Relaxed surfaces of HfTiO4 (P-1)

Miller indices refer to the conventional cell with roughly a = 4.9 Å, b = 5.1 Å, c = 5.4 Å, alpha = 96.6°, beta = 93.7°, gamma = 93.2°. A slab's termination, or an adsorbate's site, needn't be the most stable one. Unless it was free, the lattice is the bulk crystal's, which may come from another functional.

A (-111) slab (8 Hf, 32 O and 8 Ti atoms), relaxed in r2SCAN:
48
Lattice="6.7403 0 0 2.7923 6.531 0 0 0 26.0258" pbc="T T F"
O 5.096 2.167 7.434
O 2.266 1.736 7.771
O 7.276 4.047 7.81
O 3.491 4.746 8.164
Ti 4.162 1.071 8.475
Ti 1.985 3.459 8.586
Hf 5.355 3.922 8.553
O 5.701 6.009 8.625
Hf 1.028 0.329 8.774
O 5.703 0.242 9.255
O 3.894 2.504 9.638
O 7.594 2.202 9.698
O 1.851 4.302 10.421
O 5.665 3.99 10.593
O 3.92 6.257 10.751
O 3.919 0.359 11.263
Ti 7.477 2.989 11.398
Hf 8.597 6.083 11.387
Hf 4.249 2.511 11.677
Ti 5.417 5.607 11.701
O 6.111 1.685 11.788
O 2.223 2.337 12.268
O 7.118 4.625 12.528
O 4.163 4.33 12.611
O 5.162 6.39 13.415
O 8.947 6.095 13.498
O 4.309 1.852 13.758
O 7.162 2.504 14.238
Hf 2.284 1.678 14.349
Ti 3.908 5.114 14.325
Ti 5.796 1.2 14.628
Hf 7.468 4.637 14.638
O 2.614 3.83 14.763
O 5.405 4.463 15.275
O 0.868 0.199 15.433
O 7.474 6.418 15.605
O 5.679 1.987 16.328
O 2.639 1.685 16.388
O 7.57 3.948 16.77
Hf 5.504 3.86 17.251
Ti 4.548 0.731 17.44
O 3.624 4.712 17.401
Hf 1.178 0.267 17.473
Ti 2.37 3.118 17.551
O 5.834 5.974 17.862
O 5.997 0.142 18.216
O 4.267 2.454 18.255
O 1.437 2.022 18.592
